Relaxed surfaces of KBaP (F-43m)

Miller indices refer to the conventional cell with roughly a = 7.6 Å. A slab's termination, or an adsorbate's site, needn't be the most stable one. Unless it was free, the lattice is the bulk crystal's, which may come from another functional.

A (111) slab (4 Ba, 4 K and 4 P atoms), relaxed in r2SCAN with the first 6 atoms held:
12
Lattice="5.4017 0 0 -2.7008 4.678 0 0 0 31.2366" pbc="T T F"
Ba 2.701 1.559 12.31
P 0 0 13.413
K 0 3.119 14.516
Ba 0 0 16.721
P 0 3.119 17.824
K 2.701 1.559 18.926
Ba 0 3.119 7.899
P 2.701 1.559 8.899
K 0 0 10.127
Ba 0 3.119 21.203
P 2.701 1.559 22.201
K 0 0 23.622

A (110) slab (12 Ba, 12 K and 12 P atoms), relaxed in r2SCAN:
36
Lattice="5.4017 0 0 0 15.2783 0 0 0 32.005" pbc="T T F"
K 0 15.097 7.739
Ba 0 3.624 8.097
P 2.701 1.978 8.158
K 2.701 11.625 10.237
Ba 2.701 0.048 10.675
P 0 5.732 10.655
Ba 2.701 7.449 10.691
P 0 13.448 10.655
K 2.701 3.803 10.757
P 2.701 9.519 13.133
Ba 0 11.498 13.185
K 0 0.027 13.343
K 0 7.697 13.313
P 2.701 1.966 13.414
Ba 0 3.82 13.376
K 2.701 3.899 16.003
P 0 5.832 16.003
Ba 2.701 7.695 16.003
K 2.701 11.433 16.003
P 0 13.318 16.003
Ba 2.701 15.252 16.003
P 2.701 1.966 18.591
Ba 0 3.82 18.629
K 0 0.027 18.662
K 0 7.697 18.692
Ba 0 11.498 18.82
P 2.701 9.519 18.872
K 2.701 3.803 21.248
Ba 2.701 0.048 21.33
P 0 5.732 21.35
Ba 2.701 7.449 21.314
P 0 13.448 21.35
K 2.701 11.625 21.768
P 2.701 1.978 23.847
Ba 0 3.624 23.909
K 0 15.097 24.266

A (331) slab (9 Ba, 9 K and 9 P atoms), relaxed in r2SCAN with the first 11 atoms held:
27
Lattice="5.4017 0 0 2.7008 11.7727 0 0 0 30.6966" pbc="T T F"
K 5.402 8.675 12.281
Ba 5.402 4.957 13.158
P 2.701 3.098 13.596
K 5.402 1.239 14.034
Ba 2.701 9.294 14.91
P 5.402 7.435 15.348
K 2.701 5.577 15.786
Ba 2.701 1.859 16.663
P 0 0 17.101
K 5.402 9.914 17.539
Ba 5.402 6.196 18.415
Ba 5.402 3.787 8.027
K 5.402 0.139 8.402
P 2.701 2.12 8.447
Ba 2.701 7.94 9.728
P 5.402 6.255 10.067
K 2.701 4.39 10.655
Ba 2.701 0.64 11.306
P 2.701 10.487 11.594
P 2.701 4.297 18.894
K 5.402 2.485 19.243
Ba 2.701 10.407 20.124
P 5.402 8.588 20.496
K 2.701 6.831 21.296
Ba 2.701 2.576 21.804
P 5.402 1.022 22.146
K 5.402 10.743 23.046

A (211) slab (20 Ba, 20 K and 20 P atoms), relaxed in r2SCAN with the first 30 atoms held:
60
Lattice="10.8034 0 0 0 13.2314 0 0 0 31.3933" pbc="T T F"
K 2.701 0 12.578
K 8.103 0 12.578
Ba 2.701 6.616 12.578
Ba 8.103 6.616 12.578
P 2.701 9.924 12.578
P 8.103 9.924 12.578
Ba 0 2.205 14.137
Ba 5.402 2.205 14.137
P 0 5.513 14.137
P 5.402 5.513 14.137
K 0 8.821 14.137
K 5.402 8.821 14.137
P 2.701 1.103 15.697
P 8.103 1.103 15.697
K 2.701 4.41 15.697
K 8.103 4.41 15.697
Ba 2.701 11.026 15.697
Ba 8.103 11.026 15.697
K 0 0 17.256
K 5.402 0 17.256
Ba 0 6.616 17.256
Ba 5.402 6.616 17.256
P 0 9.924 17.256
P 5.402 9.924 17.256
Ba 2.701 2.205 18.815
Ba 8.103 2.205 18.815
P 2.701 5.513 18.815
P 8.103 5.513 18.815
K 2.701 8.821 18.815
K 8.103 8.821 18.815
K 0 12.359 7.572
Ba 0 6.356 8.077
P 0 9.428 8.282
K 2.874 8.529 9.14
K 7.929 8.529 9.14
Ba 2.73 2.286 9.564
Ba 8.074 2.286 9.564
P 2.515 5.337 9.66
P 8.288 5.337 9.66
K 5.402 4.69 10.742
P 0 1.002 10.78
P 5.402 1.119 11.048
Ba 0 10.852 11.021
K 0 4.286 11.199
Ba 5.402 11.17 11.283
K 0 4.498 20.157
P 5.402 1.048 20.291
Ba 0 11.098 20.37
K 5.402 4.238 20.46
Ba 5.402 10.877 20.48
P 0 1.283 20.662
P 2.57 9.95 21.791
P 8.233 9.95 21.791
Ba 2.531 6.899 21.864
Ba 8.272 6.899 21.864
K 2.885 13.151 22.145
K 7.918 13.151 22.145
P 0 5.765 23.159
Ba 0 2.866 23.346
K 0 9.168 23.807
